Relaxed structures from a DFT study of these cases:
- tetrakis(dimethylamido)hafnium adsorbed on a full inhibitor layer of ethanol (bound by EtOH → C2H5O* + ½ H2; 5.7 per nm²) on bare Ru(0001)
- the reaction Hf(NMe2)4 → C8H23HfN4* + H* (by C-H scission; Hf(NMe2)4 = tetrakis(dimethylamido)hafnium) at a full inhibitor layer of ethanol (bound by EtOH → C2H5O* + ½ H2; 5.7 per nm²) on bare Ru(0001)
- the reaction [C2H5O]* + Hf(NMe2)4 → NMe2* + [C2H5O]Hf(NMe2)3 (Hf(NMe2)4 = tetrakis(dimethylamido)hafnium) at a full inhibitor layer of ethanol (bound by EtOH → C2H5O* + ½ H2; 5.7 per nm²) on bare Ru(0001)
- the reaction Hf(NMe2)4 → Hf(NMe2)3* + NMe2* (Hf(NMe2)4 = tetrakis(dimethylamido)hafnium) at a full inhibitor layer of ethanol (bound by EtOH → C2H5O* + ½ H2; 5.7 per nm²) on bare Ru(0001)
- tetrakis(dimethylamido)hafnium adsorbed on a full inhibitor layer of ethanol (bound by EtOH → C2H5O* + ½ H2; 5.7 per nm²), less one molecule per cell, on bare Ru(0001)
- the reaction Hf(NMe2)4 → C8H23HfN4* + H* (by C-H scission; Hf(NMe2)4 = tetrakis(dimethylamido)hafnium) at a full inhibitor layer of ethanol (bound by EtOH → C2H5O* + ½ H2; 5.7 per nm²), less one molecule per cell, on bare Ru(0001)
- the reaction Hf(NMe2)4 → Hf(NMe2)3* + NMe2* (Hf(NMe2)4 = tetrakis(dimethylamido)hafnium) at a full inhibitor layer of ethanol (bound by EtOH → C2H5O* + ½ H2; 5.7 per nm²), less one molecule per cell, on bare Ru(0001)
- the reaction [C2H5O]* + Hf(NMe2)4 → NMe2* + [C2H5O]Hf(NMe2)3 (Hf(NMe2)4 = tetrakis(dimethylamido)hafnium) at a full inhibitor layer of ethanol (bound by EtOH → C2H5O* + ½ H2; 5.7 per nm²), less one molecule per cell, on bare Ru(0001)

They can include metastable forms and reference structures, such as a clean host or a free molecule. Learned potentials proposed many of the starting structures, and made any amorphous part.

A slab (C16H40O8Ru100), relaxed in r2SCAN+rVV10 with the first 50 atoms held:
164
Lattice="13.485 0 0 -6.7425 11.6784 0 0 0 25" pbc="T T F"
Ru 0 1.557 6
Ru 2.697 1.557 6
Ru 5.394 1.557 6
Ru 8.091 1.557 6
Ru 10.788 1.557 6
Ru -1.349 3.893 6
Ru 1.348 3.893 6
Ru 4.045 3.893 6
Ru 6.742 3.893 6
Ru 9.439 3.893 6
Ru -2.697 6.229 6
Ru 0 6.229 6
Ru 2.697 6.229 6
Ru 5.394 6.229 6
Ru 8.091 6.229 6
Ru -4.046 8.564 6
Ru -1.349 8.564 6
Ru 1.348 8.564 6
Ru 4.045 8.564 6
Ru 6.742 8.564 6
Ru -5.394 10.9 6
Ru -2.697 10.9 6
Ru 0 10.9 6
Ru 2.697 10.9 6
Ru 5.394 10.9 6
Ru 1.348 0.779 8.126
Ru 4.045 0.779 8.126
Ru 6.742 0.779 8.126
Ru 9.439 0.779 8.126
Ru 12.136 0.779 8.126
Ru 0 3.114 8.126
Ru 2.697 3.114 8.126
Ru 5.394 3.114 8.126
Ru 8.091 3.114 8.126
Ru 10.788 3.114 8.126
Ru -1.349 5.45 8.126
Ru 1.348 5.45 8.126
Ru 4.045 5.45 8.126
Ru 6.742 5.45 8.126
Ru 9.439 5.45 8.126
Ru -2.697 7.786 8.126
Ru 0 7.786 8.126
Ru 2.697 7.786 8.126
Ru 5.394 7.786 8.126
Ru 8.091 7.786 8.126
Ru -4.046 10.121 8.126
Ru -1.349 10.121 8.126
Ru 1.348 10.121 8.126
Ru 4.045 10.121 8.126
Ru 6.742 10.121 8.126
Ru 0.002 1.565 10.248
Ru 1.356 3.875 10.244
Ru 4.043 3.894 10.226
Ru -0.012 6.243 10.239
Ru 8.099 6.23 10.218
Ru -4.056 8.57 10.243
Ru -1.337 8.56 10.238
Ru 4.033 8.564 10.246
Ru -2.7 10.908 10.239
Ru 2.7 10.905 10.25
Ru 5.375 10.899 10.246
Ru 8.102 1.539 10.262
Ru 2.689 1.555 10.274
Ru 5.407 1.563 10.288
Ru 10.773 1.565 10.253
Ru -1.355 3.889 10.254
Ru 6.728 3.889 10.274
Ru 9.448 3.901 10.263
Ru -2.698 6.216 10.282
Ru 2.703 6.241 10.27
Ru 5.39 6.228 10.267
Ru 1.347 8.559 10.254
Ru 6.754 8.575 10.269
Ru -5.388 10.902 10.251
Ru 0.001 10.903 10.253
Ru 12.185 0.742 12.275
Ru 1.328 0.783 12.326
Ru 4.055 0.773 12.293
Ru 6.71 0.767 12.322
Ru 2.718 3.109 12.313
Ru 5.38 3.129 12.347
Ru 8.049 3.119 12.283
Ru 10.747 3.064 12.323
Ru 0.02 3.162 12.313
Ru -1.326 5.432 12.316
Ru 4.045 5.419 12.301
Ru 1.287 5.452 12.273
Ru 6.788 5.472 12.302
Ru 9.425 5.471 12.314
Ru -2.666 7.814 12.287
Ru 0.019 7.816 12.287
Ru 5.37 7.796 12.287
Ru 8.083 7.763 12.3
Ru -4 10.098 12.308
Ru -1.39 10.106 12.305
Ru 4.06 10.106 12.289
Ru 1.327 10.164 12.29
Ru 6.758 10.154 12.301
Ru 2.705 7.786 12.366
Ru 9.468 0.81 12.501
O 13.391 0.03 13.882
O 3.965 3.942 13.85
O 0.025 4.684 13.864
O 8.09 6.323 13.86
O -2.691 9.335 13.859
O 1.492 11.46 13.932
O 10.177 2.054 14.099
H 5.066 7.839 14.265
H 8.423 3.183 14.4
O 2.973 7.848 14.394
H 4.283 9.47 14.367
C 4.164 8.395 14.734
C 9.238 2.653 14.965
H 2.285 9.972 15.108
C 12.961 0.157 15.233
H -0.875 6.778 15.214
C 1.935 11.002 15.215
H -3.577 11.425 15.161
H -1.816 11.437 15.241
H 2.292 2.446 15.28
C 3.731 4.046 15.256
H 10.36 4.454 15.264
C 0.01 4.828 15.281
C 7.99 6.576 15.264
H 0.902 6.793 15.297
C -2.701 9.482 15.272
H 5.231 11.362 15.314
H -0.654 1.226 15.447
H 3.025 4.872 15.407
H 5.956 5.953 15.379
H 7.754 7.639 15.398
H 8.73 1.877 15.546
H 2.78 11.629 15.528
C -2.712 10.947 15.629
H 3.948 1.953 15.659
H -0.879 4.312 15.655
H 0.894 4.319 15.681
H 4.677 4.311 15.735
H 7.112 4.657 15.692
C 0 6.291 15.659
H 8.969 6.383 15.714
H -3.592 8.973 15.658
H -1.815 8.974 15.672
C 3.208 2.742 15.804
C 9.931 3.648 15.867
C 6.906 5.716 15.863
H 7.431 10.179 15.855
H 0.02 10.351 15.916
H 1.393 0.085 16.217
C 4.416 8.384 16.235
C 0.802 11.051 16.212
C -6.281 11.198 16.182
H 7.11 0.374 16.271
H 10.736 3.147 16.411
H 5.411 8.771 16.466
H 9.233 4.071 16.593
H 4.33 7.363 16.611
H -0.053 6.402 16.746
H 3.669 9.001 16.739
H -2.761 11.095 16.711
H 2.997 2.834 16.873
H 6.811 5.894 16.938
H 1.162 10.766 17.204
H 6.787 11.158 17.192

A slab (C24H64HfN4O8Ru100), relaxed in r2SCAN+rVV10 with the first 50 atoms held:
201
Lattice="13.485 0 0 -6.7425 11.6784 0 0 0 30" pbc="T T F"
Ru 0 1.557 6
Ru 2.697 1.557 6
Ru 5.394 1.557 6
Ru 8.091 1.557 6
Ru 10.788 1.557 6
Ru -1.349 3.893 6
Ru 1.348 3.893 6
Ru 4.045 3.893 6
Ru 6.742 3.893 6
Ru 9.439 3.893 6
Ru -2.697 6.229 6
Ru 0 6.229 6
Ru 2.697 6.229 6
Ru 5.394 6.229 6
Ru 8.091 6.229 6
Ru -4.046 8.564 6
Ru -1.349 8.564 6
Ru 1.348 8.564 6
Ru 4.045 8.564 6
Ru 6.742 8.564 6
Ru -5.394 10.9 6
Ru -2.697 10.9 6
Ru 0 10.9 6
Ru 2.697 10.9 6
Ru 5.394 10.9 6
Ru 1.348 0.779 8.126
Ru 4.045 0.779 8.126
Ru 6.742 0.779 8.126
Ru 9.439 0.779 8.126
Ru 12.136 0.779 8.126
Ru 0 3.114 8.126
Ru 2.697 3.114 8.126
Ru 5.394 3.114 8.126
Ru 8.091 3.114 8.126
Ru 10.788 3.114 8.126
Ru -1.349 5.45 8.126
Ru 1.348 5.45 8.126
Ru 4.045 5.45 8.126
Ru 6.742 5.45 8.126
Ru 9.439 5.45 8.126
Ru -2.697 7.786 8.126
Ru 0 7.786 8.126
Ru 2.697 7.786 8.126
Ru 5.394 7.786 8.126
Ru 8.091 7.786 8.126
Ru -4.046 10.121 8.126
Ru -1.349 10.121 8.126
Ru 1.348 10.121 8.126
Ru 4.045 10.121 8.126
Ru 6.742 10.121 8.126
Ru 10.783 1.555 10.242
Ru -1.358 3.896 10.244
Ru 1.351 3.875 10.245
Ru 4.045 3.899 10.225
Ru 6.73 3.892 10.245
Ru 9.447 3.895 10.245
Ru -0.011 6.234 10.239
Ru 8.092 6.229 10.23
Ru -4.051 8.555 10.246
Ru -1.353 8.561 10.244
Ru 4.043 8.561 10.239
Ru -2.699 10.908 10.235
Ru -0.007 10.901 10.248
Ru 2.697 10.903 10.239
Ru 0 1.544 10.282
Ru 8.101 1.544 10.274
Ru 2.676 1.55 10.263
Ru 5.405 1.559 10.287
Ru -2.699 6.222 10.273
Ru 2.704 6.249 10.294
Ru 5.383 6.233 10.267
Ru 1.365 8.569 10.261
Ru 6.735 8.568 10.257
Ru -5.397 10.906 10.26
Ru 5.378 10.908 10.267
Ru 12.122 0.737 12.298
Ru 4.059 0.781 12.286
Ru 6.715 0.764 12.32
Ru 2.741 3.123 12.29
Ru 5.379 3.132 12.319
Ru 8.044 3.125 12.262
Ru 10.758 3.062 12.297
Ru -0.009 3.151 12.296
Ru -1.337 5.416 12.299
Ru 1.291 5.418 12.268
Ru 4.064 5.425 12.318
Ru 6.813 5.476 12.326
Ru 9.387 5.451 12.305
Ru -2.7 7.811 12.297
Ru 0.002 7.796 12.295
Ru 5.39 7.808 12.293
Ru 8.032 7.812 12.284
Ru -4.03 10.086 12.299
Ru -1.405 10.106 12.304
Ru 4.096 10.091 12.302
Ru 6.737 10.099 12.291
Ru 1.356 10.197 12.271
Ru 1.361 0.769 12.368
Ru 2.677 7.786 12.419
Ru 9.456 0.786 12.498
O 4.062 3.865 13.871
O -0.054 4.694 13.9
O -2.673 9.286 13.861
O 1.504 11.466 13.947
O 10.344 2.008 14.045
O 8.146 5.292 14.028
H 0.125 7.332 14.206
O 1.622 0.671 14.341
N 2.253 7.738 14.37
H 8.212 7.307 14.566
H 0.602 9.029 14.628
H 1.455 2.674 14.806
C 0.9 7.985 14.762
H 9.389 3.616 14.937
C 8.229 6.291 15.027
H 4.001 6.796 14.991
H 4.394 9.713 14.99
H 0.014 1.701 15.112
C 9.586 2.558 15.133
C 1.119 1.685 15.165
H 8.61 2.059 15.171
H 6.044 2.653 15.231
H -2.383 4.923 15.182
H 2.555 5.796 15.154
C 2.94 6.822 15.247
H 2.325 10.051 15.209
C 2.034 11.104 15.234
H 4.586 1.65 15.267
C 4.209 3.763 15.29
C -0.252 4.748 15.312
H -1.559 6.471 15.326
C -2.626 9.229 15.283
H 6.723 10.538 15.289
H 9.69 0.002 15.395
H 9.199 6.197 15.535
H 6.142 6.293 15.461
H -3.606 11.116 15.534
H -1.838 11.202 15.486
H 4.682 4.682 15.647
H -3.472 8.619 15.622
H -1.699 8.715 15.57
C 5.041 2.562 15.66
H -0.251 3.726 15.7
H 3.207 3.7 15.731
C -1.55 5.435 15.669
H 5.391 8.48 15.743
H 0.603 5.268 15.758
H 0.709 7.703 15.808
C 4.95 9.471 15.911
C -2.687 10.621 15.854
C 7.085 6.171 16.001
C 6.039 10.492 16.143
H 0.177 10.67 16.247
H 7.373 0.7 16.276
H 2.825 7.136 16.295
C 1.02 11.358 16.324
H 5.61 11.489 16.278
C 10.335 2.384 16.436
H 11.329 2.828 16.366
H 7.089 5.189 16.483
C 1.564 1.488 16.606
H 10.454 1.331 16.693
H 2.652 1.523 16.683
H 5.123 2.474 16.748
H -1.706 5.417 16.752
H 7.152 6.944 16.77
H -2.647 10.596 16.947
H 1.227 0.524 16.988
O 4.067 9.42 17.002
H 6.614 10.237 17.038
H 1.149 2.277 17.241
H 9.794 2.876 17.249
H 1.491 11.217 17.303
H -0.484 8.342 17.638
H 0.682 6.119 17.728
H 4.783 6.622 17.844
N 1.4 7.942 18.541
C 0.109 8.595 18.534
H 2.22 6.003 18.595
C 1.248 6.504 18.591
H 0.215 9.681 18.56
H 10.885 0.209 18.698
Hf 3.216 8.912 18.656
C 5.008 6.533 18.915
H 6.104 6.528 19.012
H 4.643 5.548 19.247
H 9.402 0.954 19.321
H -0.495 8.298 19.406
C 10.193 0.219 19.542
H 0.705 6.184 19.495
N 4.406 7.616 19.663
N 2.905 10.576 19.766
H 10.739 0.584 20.423
H 1.159 11.223 20.779
C 2.011 10.539 20.907
C 4.715 7.544 21.073
H 1.607 9.532 21.051
H 5.799 7.584 21.252
H 4.345 6.609 21.522
H 4.258 8.379 21.608
H 2.528 10.829 21.834

A slab (C16H41NO7Ru100), relaxed in r2SCAN+rVV10 with the first 50 atoms held:
165
Lattice="13.485 0 0 -6.7425 11.6784 0 0 0 30" pbc="T T F"
Ru 0 1.557 6
Ru 2.697 1.557 6
Ru 5.394 1.557 6
Ru 8.091 1.557 6
Ru 10.788 1.557 6
Ru -1.349 3.893 6
Ru 1.348 3.893 6
Ru 4.045 3.893 6
Ru 6.742 3.893 6
Ru 9.439 3.893 6
Ru -2.697 6.229 6
Ru 0 6.229 6
Ru 2.697 6.229 6
Ru 5.394 6.229 6
Ru 8.091 6.229 6
Ru -4.046 8.564 6
Ru -1.349 8.564 6
Ru 1.348 8.564 6
Ru 4.045 8.564 6
Ru 6.742 8.564 6
Ru -5.394 10.9 6
Ru -2.697 10.9 6
Ru 0 10.9 6
Ru 2.697 10.9 6
Ru 5.394 10.9 6
Ru 1.348 0.779 8.126
Ru 4.045 0.779 8.126
Ru 6.742 0.779 8.126
Ru 9.439 0.779 8.126
Ru 12.136 0.779 8.126
Ru 0 3.114 8.126
Ru 2.697 3.114 8.126
Ru 5.394 3.114 8.126
Ru 8.091 3.114 8.126
Ru 10.788 3.114 8.126
Ru -1.349 5.45 8.126
Ru 1.348 5.45 8.126
Ru 4.045 5.45 8.126
Ru 6.742 5.45 8.126
Ru 9.439 5.45 8.126
Ru -2.697 7.786 8.126
Ru 0 7.786 8.126
Ru 2.697 7.786 8.126
Ru 5.394 7.786 8.126
Ru 8.091 7.786 8.126
Ru -4.046 10.121 8.126
Ru -1.349 10.121 8.126
Ru 1.348 10.121 8.126
Ru 4.045 10.121 8.126
Ru 6.742 10.121 8.126
Ru -1.357 3.892 10.247
Ru 1.351 3.876 10.246
Ru 4.043 3.899 10.223
Ru 6.724 3.894 10.25
Ru 9.447 3.901 10.25
Ru -0.011 6.241 10.243
Ru 8.094 6.229 10.232
Ru -4.052 8.56 10.24
Ru -1.343 8.558 10.245
Ru -5.395 10.907 10.246
Ru -2.699 10.912 10.237
Ru 2.698 10.904 10.239
Ru 8.099 1.544 10.27
Ru 0.011 1.555 10.258
Ru 2.686 1.56 10.263
Ru 5.406 1.562 10.282
Ru 10.774 1.564 10.252
Ru -2.696 6.219 10.277
Ru 2.705 6.245 10.284
Ru 5.383 6.236 10.265
Ru 1.358 8.561 10.254
Ru 4.037 8.567 10.25
Ru 6.733 8.572 10.258
Ru -0.003 10.901 10.254
Ru 5.377 10.891 10.262
Ru 1.325 0.749 12.344
Ru 4.068 0.776 12.287
Ru 6.707 0.757 12.327
Ru 12.114 0.77 12.26
Ru 2.71 3.105 12.31
Ru 5.374 3.129 12.333
Ru 8.037 3.125 12.259
Ru 10.74 3.072 12.316
Ru 0.013 3.159 12.305
Ru -1.335 5.417 12.308
Ru 1.297 5.44 12.275
Ru 4.058 5.431 12.308
Ru 6.809 5.481 12.325
Ru 9.384 5.465 12.316
Ru -2.687 7.806 12.296
Ru 0.009 7.811 12.289
Ru 5.397 7.823 12.293
Ru 8.048 7.808 12.277
Ru -4.002 10.098 12.283
Ru -1.395 10.101 12.313
Ru 4.084 10.105 12.295
Ru 1.339 10.172 12.275
Ru 2.702 7.783 12.427
Ru 6.767 10.163 12.352
Ru 9.465 0.798 12.504
O 3.998 3.916 13.836
O -0.043 4.615 13.89
O -2.717 9.306 13.862
O 1.451 11.503 13.902
O 8.133 5.362 14.039
O 10.242 2.065 14.084
O -6.074 11.328 14.05
N 2.605 7.856 14.399
H 12.421 0.775 14.484
H 8.148 7.403 14.497
H 0.497 7.925 14.517
H 4.668 7.931 14.753
H 9.208 3.656 14.925
C 13.244 0.211 14.983
C 8.193 6.4 14.994
H 8.444 2.081 15.114
C 9.412 2.6 15.125
C 1.378 7.632 15.12
H 2.282 10.106 15.15
H -2.293 5.197 15.219
H 5.311 10.127 15.215
C 1.811 11.092 15.224
H 3.02 1.944 15.344
C 3.921 3.891 15.26
C -0.313 4.384 15.272
C 3.735 7.713 15.283
C -2.814 9.311 15.281
H 4.787 1.945 15.435
H -0.654 3.349 15.383
H 6.108 6.322 15.424
H 1.256 6.576 15.398
H -4.024 11.074 15.385
H -2.278 11.377 15.427
H 3.015 4.441 15.548
H 9.167 6.355 15.501
H 9.298 0.112 15.608
H 0.307 0.948 15.587
H 4.793 4.427 15.648
H -1.049 6.382 15.625
H -3.631 8.638 15.566
H 3.804 6.694 15.695
H -1.88 8.898 15.685
H -0.157 10.374 15.664
C 3.885 2.47 15.759
H 0.628 4.488 15.826
C -1.363 5.348 15.777
C -3.07 10.712 15.777
C 5.891 10.808 15.843
C 7.05 6.287 15.973
H 1.342 8.228 16.047
H 3.656 8.405 16.139
C 0.578 11.058 16.093
H 6.867 0.372 16.157
H 6.677 10.235 16.342
C 10.086 2.447 16.475
H 11.024 2.999 16.502
H 7.106 5.338 16.513
H 5.232 11.239 16.601
H 10.304 1.402 16.703
H 7.069 7.108 16.695
H -1.555 5.19 16.842
H 3.83 2.443 16.85
H -3.093 10.741 16.87
H 0.826 10.721 17.103
H 9.435 2.84 17.261
